Relaxed structures: amorphous B64Al14Mg13Si9 oxide

A learned potential made each cell by melting and quenching, and DFT then relaxed it at 0 K.

A cell of the glass, with its volume free (Al6B26Mg5O61Si4), relaxed in r2SCAN+rVV10:
102
Lattice="10.913 0 0 0 10.913 0 0 0 10.913" pbc="T T T"
Mg 7.164 10.137 0.086
O 10.72 10.864 0.065
B 9.259 6.823 0.308
B 7.731 1.64 0.428
O 5.904 8.464 0.384
O 3.706 7.576 0.569
O 7.983 2.921 0.793
B 4.568 8.626 0.846
O 6.593 0.975 0.897
B 5.335 1.703 0.865
O 5.567 4.853 0.927
O 1.752 6.258 0.91
B 2.521 7.312 1.229
B 6.733 8.12 1.499
O 7.877 8.864 1.521
O 4.307 9.73 1.508
Si 0.394 0.009 1.554
O 9.802 6.768 1.622
O 1.922 0.311 1.688
O 4.439 1.508 1.81
O 9.76 4.385 1.767
O 2.144 8.206 2.213
O 0.067 9.413 2.247
Al 3.517 0.133 2.323
B 10.104 5.572 2.295
Al 8.314 3.548 2.423
Al 5.902 5.53 2.434
O 6.308 7.224 2.391
O 10.401 0.973 2.494
B 0.942 8.467 2.735
Mg 9.236 8.57 2.897
O 7.386 4.814 3.144
O 10.707 5.532 3.532
O 8.543 2.35 3.625
O 4.651 5.198 3.573
Si 9.436 1.048 3.779
O 0.414 7.769 3.791
O 8.587 10.512 3.801
O 3.419 10.755 4.047
B 0.671 6.431 4.075
O 6.45 0.562 4.295
O 8.467 7.417 4.3
B 7.251 10.431 4.268
O 4.413 2.674 4.675
O 6.841 9.198 4.742
Si 4.574 4.254 4.845
O 1.707 6.061 4.828
Mg 7.681 5.511 4.946
B 7.431 7.994 4.915
O 10.239 1.13 5.19
B 3.505 10.425 5.321
Al 5.375 1.409 5.357
O 0.475 9.995 5.485
O 6.038 4.459 5.65
B 0.191 0.361 5.897
O 3.479 4.858 5.877
B 2.215 5.296 5.856
O 6.895 7.124 5.928
O 2.752 9.425 5.959
B 1.421 9.182 6.075
O 4.432 0.112 6.195
B 6.765 3.489 6.327
O 6.423 2.233 6.537
O 8.051 4.064 6.547
O 1.033 8.074 6.79
O 1.441 4.984 6.926
O 0.833 0.844 6.998
O 10.271 4.012 7.246
B 0.138 5.126 7.213
B 6.971 7.493 7.258
O 10.438 6.34 7.461
B 10.84 7.655 7.466
O 6.624 8.823 7.518
B 8.95 4.029 7.6
Mg 4.775 9.96 7.812
O 10.046 8.547 8.139
B 0.4 1.276 8.22
O 7.435 6.704 8.206
O 3.699 8.581 8.602
B 7.02 9.493 8.677
O 10.196 0.757 8.796
O 1.165 2.269 8.831
O 8.566 4.14 8.894
B 2.959 7.622 8.903
O 2.161 6.673 9.159
O 6.174 10.392 9.164
O 5.835 4.707 9.303
Al 7.372 5.417 9.349
B 9.327 8.453 9.29
O 8.147 9.165 9.418
B 0.536 2.954 9.824
O 0.598 4.315 10.066
B 9.994 0.942 10.224
O 3.399 4.355 10.31
Al 2.026 5.331 10.358
O 9.78 7.765 10.38
Si 4.962 4.135 10.543
O 8.543 0.829 10.604
O 10.455 2.33 10.562
O 5.256 2.527 10.698
Mg 9.448 4.014 10.75
O 8.387 5.87 10.783

A cell of the glass, with its volume free (Al6B26Mg5O59Si3), relaxed in r2SCAN+rVV10:
99
Lattice="10.5663 0 0 0 10.5663 0 0 0 10.5663" pbc="T T T"
B 1.116 7.778 0.021
O 8.91 9.621 0.155
O 0.306 0.372 0.333
O 9.768 4.083 0.254
O 7.134 5.306 0.291
O 6.46 8.249 0.289
O 5.723 2.319 0.461
Al 3.483 9.076 0.601
O 0.35 6.903 0.677
O 7.082 0.417 0.779
O 2.065 3.446 0.866
O 4.038 4.862 1.133
B 6.581 1.633 1.222
B 8.112 10.165 1.152
B 7.346 6.133 1.331
B 5.742 7.733 1.331
B 9.486 3.315 1.368
B 2.883 4.288 1.532
B 0.194 1.007 1.552
O 8.55 6.637 1.608
O 4.471 8.059 1.641
O 2.704 10.219 1.6
O 10.007 2.123 1.66
O 6.218 6.655 2.063
O 8.611 3.878 2.262
O 7.046 2.134 2.414
O 8.483 9.867 2.424
B 1.688 9.99 2.412
Mg 10.18 6.946 2.519
O 0.754 0.43 2.647
Mg 4.132 6.277 2.552
B 7.438 3.371 2.763
O 2.45 4.752 2.814
O 1.376 8.721 2.951
O 6.669 4.169 3.57
O 0.019 5.245 3.705
O 6.383 10.431 3.804
Si 7.992 10.338 3.929
O 0.935 2.755 4.014
Si 1.386 4.28 3.973
B 7.061 5.236 4.322
O 10.251 7.939 4.331
B 0.934 8.616 4.278
O 8.93 0.984 4.385
B 9.42 4.841 4.422
O 8.347 5.719 4.353
O 4.027 6.758 4.387
O 4.195 10.151 4.737
Al 10.083 2.162 4.898
B 5.508 10.423 4.908
O 8.269 9.06 4.957
O 6.142 5.836 5.145
O 9.341 3.732 5.15
B 4.852 6.391 5.295
B 9.22 8.179 5.268
O 1.556 9.053 5.33
O 1.974 4.789 5.398
Al 3.057 9.711 5.973
O 6.078 0.076 6.111
O 0.241 1.443 6.441
O 6.277 3.529 6.532
O 9.285 7.57 6.51
B 2.05 4.143 6.609
B 1.697 1.543 6.707
O 2.184 2.806 6.679
O 4.72 6.388 6.748
O 2.452 0.49 6.894
Al 6.121 5.199 7.129
O 3.754 8.568 7.072
B 9.856 0.544 7.154
O 8.624 1.039 7.295
O 7.552 6.082 7.398
Al 6.968 0.51 7.484
B 4.484 7.591 7.523
O 10.312 9.924 7.545
B 8.478 6.984 7.561
B 5.931 3.094 7.771
O 2.023 4.886 7.755
O 1.034 7.048 7.965
Al 10.411 8.316 8.119
O 5.99 1.81 8.241
B 1.062 5.747 8.199
O 5.567 4.199 8.583
O 6.828 9.744 8.609
O 5.205 7.582 8.698
O 8.978 7.403 8.762
O 0.036 5.154 9.019
O 0.893 2.937 9.49
Si 5.823 8.896 9.473
Mg 4.751 1.245 9.682
O 3.136 2.152 9.688
B 0.101 3.98 9.752
O 0.397 8.841 9.822
O 4.572 9.843 10.005
B 2.128 2.795 10.168
Mg 9.18 6.142 10.337
Mg 5.519 4.236 10.533
O 2.436 7.861 10.547
B 10.215 9.83 10.483

A cell of the glass, with its volume free (Al5B25Mg6O59Si4), relaxed in r2SCAN+rVV10:
99
Lattice="10.3201 0 0 0 10.3201 0 0 0 10.3201" pbc="T T T"
B 6.091 5.659 0.056
O 0.438 0.971 0.166
O 4.453 2.039 0.4
O 6.745 6.815 0.398
O 9.57 5.489 0.455
O 2.159 7.451 0.627
O 9.6 3.076 0.697
O 7.918 9.542 0.805
O 2.877 5.155 0.88
O 6.079 4.511 0.954
Mg 4.05 0.188 1.11
B 2.394 6.313 1.37
Al 7.594 7.927 1.351
Al 0.429 2.093 1.614
B 9.378 5.87 1.828
O 8.914 7.11 2.064
B 6.055 4.632 2.33
O 1.723 2.916 2.491
O 6.492 8.686 2.646
O 2.658 0.469 2.707
O 2.03 6.277 2.694
O 4.152 8.995 2.68
O 9.89 1.265 2.842
O 9.626 4.999 2.832
O 5.407 5.711 2.867
O 6.465 0.758 3.01
O 6.722 3.735 3.133
B 7.153 9.941 3.09
O 4.217 2.513 3.298
Si 2.724 1.968 3.427
O 1.84 8.602 3.412
B 5.279 8.721 3.363
B 2.933 9.521 3.485
Mg 1.129 4.599 3.573
B 1.602 7.306 3.551
Al 5.874 2.277 3.705
O 8.251 9.63 3.818
B 9.828 1.714 4.08
B 5.351 5.879 4.264
O 10.043 3.043 4.423
Mg 8.236 5.16 4.354
O 0.836 6.694 4.516
O 5.434 8.702 4.736
O 4.057 5.906 4.773
O 3.331 9.8 4.825
O 2.066 1.918 4.893
O 6.483 6.015 4.953
B 8.663 10.141 5.002
O 9.412 0.931 5.145
O 8.887 6.947 5.082
O 2.416 4.253 5.248
B 10.146 7.286 5.291
O 5.897 2.266 5.415
B 4.443 9.47 5.529
B 3.586 4.894 5.57
B 10.028 3.372 5.784
Mg 7.217 7.588 5.946
B 2.066 2.881 5.962
O 8.974 4.181 6.111
O 8.198 9.556 6.169
O 0.257 8.153 6.294
O 0.754 3.114 6.572
O 4.375 4.476 6.622
B 6.18 2.083 6.693
O 4.761 9.78 6.766
O 3.04 2.537 6.977
O 7.331 1.538 7.122
B 4.171 3.221 7.157
Si 8.225 0.257 7.498
O 7.836 6.191 7.47
B 0.5 7.473 7.455
Al 9.219 5.081 7.607
O 0.199 6.169 7.579
O 5.32 2.567 7.717
O 5.762 7.019 8.005
O 9.544 0.896 8.131
B 6.734 6.02 8.191
O 1.146 8.14 8.486
Mg 4.153 9.984 8.549
O 7.46 9.623 8.553
O 3.747 8.016 8.831
O 2.507 5.818 8.934
B 4.746 7.078 8.901
O 9.288 3.881 8.955
O 6.59 5.008 9.107
Si 2.265 7.376 9.323
O 3.902 3.903 9.465
Al 9.309 1.885 9.555
Mg 5.964 3.032 9.747
O 2.659 0.051 9.847
O 7.521 1.57 9.95
B 3.379 5.166 9.856
O 4.666 6.127 9.925
B 1.772 1.035 10.034
O 2.161 2.384 10.041
Si 7.039 10.28 10.001
B 3.489 2.756 10.138
O 5.451 10.031 10.102
B 9.511 4.239 10.288

A cell of the glass, with its volume free (Al6B26Mg5O59Si3), relaxed in r2SCAN+rVV10:
99
Lattice="10.7407 0 0 0 10.7407 0 0 0 10.7407" pbc="T T T"
O 7.406 8.394 0.008
O 10.673 9.766 0.023
B 5.142 5.358 0.095
O 3.033 10.671 0.088
O 10.653 4.425 0.182
B 2.585 5.93 0.282
O 8.153 2.693 0.365
O 7.357 0.019 0.575
O 4.514 8.931 0.63
O 2.141 4.82 0.932
O 6.051 5.957 0.859
B 3.864 10.05 1.044
B 0.826 4.516 1.189
Mg 6.037 7.948 1.441
B 8.742 3.002 1.511
O 10.097 7.917 1.764
Al 10.674 9.651 1.813
O 8.669 4.239 2.151
Al 7.52 0.059 2.325
O 9.735 2.377 2.31
O 3.822 10.601 2.282
O 0.747 0.516 2.449
O 1.643 9.009 2.383
O 0.441 4.292 2.469
Mg 7.004 5.359 2.497
O 9.304 10.642 2.51
O 6.936 1.631 2.747
O 3.285 7.232 2.707
B 1.999 7.721 2.719
B 10.428 7.087 2.812
B 9.953 3.797 2.903
O 6.777 9.356 2.885
B 10.214 0.957 3.042
O 1.01 6.882 3.134
Al 2.293 10.58 3.08
O 6.566 7.095 3.167
O 6.094 3.749 3.417
O 4.407 5.332 3.595
O 9.51 6.442 3.581
B 6.849 2.531 3.74
B 3.654 6.453 3.794
B 6.938 8.279 3.756
B 5.09 4.302 4.2
O 10.146 1.227 4.376
O 9.774 3.955 4.358
O 2.301 10.557 4.775
O 7.497 2.458 4.9
Si 9.392 5.511 4.935
O 3.228 6.949 4.99
O 7.364 8.379 5.031
Al 9.185 2.368 5.225
O 7.831 5.528 5.281
O 4.859 3.793 5.421
Al 7.189 6.974 6.047
B 1.693 10.501 5.955
O 10.28 5.944 6.206
B 3.063 6.347 6.195
O 2.693 5.038 6.261
O 2.986 2.434 6.516
Si 3.74 3.853 6.586
O 5.554 6.768 6.583
O 1.426 9.273 6.562
O 1.23 0.855 6.655
B 1.709 2.097 6.895
O 9.496 2.551 6.879
O 3.329 7.045 7.355
B 4.714 7.24 7.524
O 8.149 7.246 7.536
O 0.987 3.027 7.593
B 10.352 3.099 7.733
Al 9.818 6.771 7.678
B 1.242 8.812 7.812
O 5.823 0.504 7.918
O 4.471 4.153 8.004
O 0.174 8.074 8.203
O 3.495 0.435 8.265
B 4.69 1.07 8.434
B 6.98 0.505 8.656
O 5.097 7.836 8.682
O 9.856 3.825 8.79
Mg 6.998 8.01 8.864
O 2.15 9.113 8.875
O 7.558 1.632 9.104
B 4.853 3.5 9.148
O 7.443 9.989 9.065
O 4.738 2.153 9.247
O 1.011 0.679 9.393
O 10.024 6.098 9.356
Si 2.438 10.664 9.358
B 10.21 4.778 9.68
Mg 3.566 7.924 9.913
B 10.667 0.257 10.113
O 9.623 1.093 10.189
B 8.427 1.724 10.168
O 5.351 4.161 10.222
Mg 0.09 7.732 10.33
B 7.439 9.719 10.487
O 3.909 6.016 10.601
O 1.864 7.036 10.723

A cell of the glass, with its volume free (Al5B25Mg5O58Si4), relaxed in r2SCAN+rVV10:
97
Lattice="10.3646 0 0 0 10.3646 0 0 0 10.3646" pbc="T T T"
O 8.863 0.904 0.107
B 0.561 3.972 0.063
B 2.596 9.541 0.146
O 3.759 10.312 0.242
O 10.076 2.911 0.327
O 8.677 5.649 0.359
B 6.052 7.506 0.459
O 5.804 8.877 0.542
B 3.467 3.647 0.743
O 9.04 8.971 0.767
O 0.534 5.054 0.866
O 5.8 1.091 0.982
B 9.766 5.856 1.076
O 3.255 4.881 1.213
O 2.044 8.943 1.172
O 3.139 2.442 1.276
Si 4.998 10.046 1.325
O 5.585 6.675 1.412
B 6.575 1.828 1.85
O 6.523 3.196 1.752
O 9.931 6.837 2.043
Si 9.325 8.334 2.245
B 2.402 2.14 2.447
B 5.708 5.791 2.433
B 3.338 5.369 2.503
O 1.999 0.919 2.709
B 7.204 3.97 2.694
O 7.308 1.209 2.831
O 6.927 5.282 2.808
Al 1.659 9.573 2.784
O 4.611 9.827 2.817
O 7.837 8.282 2.905
O 4.588 5.34 3.073
O 2.332 6.025 3.111
O 10.352 9.239 3.066
O 2.162 3.285 3.204
O 8.082 3.354 3.55
B 8.046 1.976 3.703
B 7.205 7.768 3.998
O 2.596 8.716 4.03
B 1.186 3.485 4.135
B 1.477 5.931 4.145
O 5.876 7.881 4.183
Al 4.407 8.797 4.286
O 0.832 4.761 4.509
O 0.517 2.424 4.639
O 8.762 1.457 4.734
O 1.208 6.981 4.984
O 7.948 7.094 4.967
B 2.277 7.96 5.245
B 9.739 2.243 5.323
B 4.523 0.991 5.486
O 5.806 1.437 5.594
O 3.466 1.894 5.565
O 3.547 7.359 5.618
O 4.309 10.006 5.591
Mg 10.181 6.49 6.411
O 1.903 8.905 6.382
Si 7.273 6.942 6.455
O 9.573 2.802 6.574
O 5.901 6.106 6.589
O 9.919 8.453 6.563
B 2.964 2.175 6.822
B 0.651 9.144 6.829
O 2.374 3.416 6.97
Al 4.363 6.737 7.054
O 7.038 8.47 7.052
Al 6.258 1.077 7.221
O 8.44 6.205 7.317
O 8.01 1.206 7.352
B 8.512 2.476 7.361
Mg 8.637 9.626 7.42
O 1.232 5.804 7.521
Mg 3.557 9.632 7.477
O 0.396 10.255 7.716
O 3.112 1.286 7.846
Si 2.036 4.58 8.038
O 5.737 2.493 8.147
O 7.918 3.489 8.135
O 4.495 8.033 8.178
O 5.442 -0.001 8.304
O 3.729 5.216 8.264
B 6.573 3.493 8.41
Al 6.152 8.73 8.646
B 1.098 0.058 8.889
O 6.015 4.641 8.964
B 4.623 4.519 9.054
Mg 7.813 5.783 9.104
O 2.092 9.515 9.185
O 7.837 9.55 9.196
Mg 4.412 1.46 9.376
O 1.489 3.881 9.401
O 6.559 7.197 9.616
O 0.78 1.004 9.797
O 4.155 3.517 9.889
B 10.016 1.601 10.315
B 8.554 9.899 10.286

A cell of the glass, with its volume free (Al6B26Mg5O61Si4), relaxed in r2SCAN+rVV10:
102
Lattice="10.673 0 0 0 10.673 0 0 0 10.673" pbc="T T T"
Si 8.034 10.054 0.124
B 1.682 0.349 0.238
O 4.512 2.838 0.198
O 6.431 10.185 0.301
O 7.054 6.485 0.649
B 0.012 3.576 0.8
O 0.57 6.594 0.783
O 1.369 9.727 0.801
B 5.301 9.791 0.939
O 9.861 4.635 0.961
Mg 2.383 5.784 0.953
O 2.353 1.207 1.082
B 10.099 5.968 1.154
O 4.999 8.478 1.188
O 4.368 0.041 1.288
B 3.634 1.134 1.535
B 4.712 3.107 1.508
B 7.875 7.143 1.476
O 8.822 10.343 1.519
O 9.11 6.635 1.837
B 3.958 7.862 1.816
O 0.253 2.792 1.944
O 5.374 4.148 1.99
O 7.555 8.364 2.018
O 2.082 4.334 2.139
O 3.975 6.542 2.139
B 1.873 9.452 2.069
O 2.836 8.551 2.286
O 4.123 2.136 2.402
B 1.329 3.386 2.615
B 8.462 9.304 2.55
O 9.811 8.79 2.935
Al 4.996 5.432 3.064
O 1.394 10.162 3.157
Mg 10.077 0.141 3.346
B 9.821 7.679 3.739
O 7.984 10.097 3.69
O 6.388 6.141 3.769
O 1.533 2.926 3.963
O 0.357 7.076 4.058
O 4.032 4.594 4.334
B 2.245 9.934 4.292
O 3.198 0.215 4.421
Mg 3.559 2.543 4.361
O 8.68 7.365 4.433
O 10.346 1.652 4.673
B 0.335 2.837 4.705
O 8.55 4.769 4.67
Si 7.643 6.148 4.724
B 8.323 9.862 5.007
O 2.075 8.854 5.061
O 2.583 6.276 5.25
Si 1.412 7.383 5.238
B 3.124 5.026 5.25
O 9.66 10.015 5.328
B 4.155 0.203 5.496
O 10.589 3.879 5.469
B 9.413 4.554 5.715
O 4.536 1.49 5.786
O 7.341 9.706 5.927
O 4.478 9.724 6.071
Al 10.311 0.711 6.222
O 2.75 4.052 6.165
O 7.21 6.309 6.297
O 0.614 7.399 6.657
O 1.236 0.596 6.788
O 9.149 5.061 6.972
O 9.104 1.343 7.286
B 8.052 5.875 7.298
B 7.445 9.423 7.264
B 2.802 3.679 7.479
Mg 4.879 1.665 7.714
O 8.64 8.858 7.693
B 0.638 8.073 7.821
Al 4.734 9.439 7.779
O 4.037 3.444 8.071
O 6.438 9.719 8.099
O 1.647 3.485 8.176
Al 2.015 10.654 8.183
O 1.587 8.909 8.292
O 3.77 0.153 8.356
O 6.7 2.036 8.446
O 4.338 7.952 8.525
Si 8.369 1.61 8.638
O 7.792 6.235 8.575
O 10.351 7.782 8.842
B 9.086 8.388 8.883
B 7.101 3.214 9.147
O 8.453 3.12 9.329
B 1.603 3.76 9.536
O 6.27 4.182 9.515
B 3.965 7.139 9.517
O 1.332 0.586 9.674
Al 4.359 4.167 9.701
O 4.794 5.98 9.707
O 8.552 0.51 9.763
Al 6.611 5.935 9.795
O 2.612 4.528 10.055
O 8.567 8.656 10.117
O 0.567 3.286 10.267
O 2.901 7.282 10.344
Mg 1.121 8.069 10.282
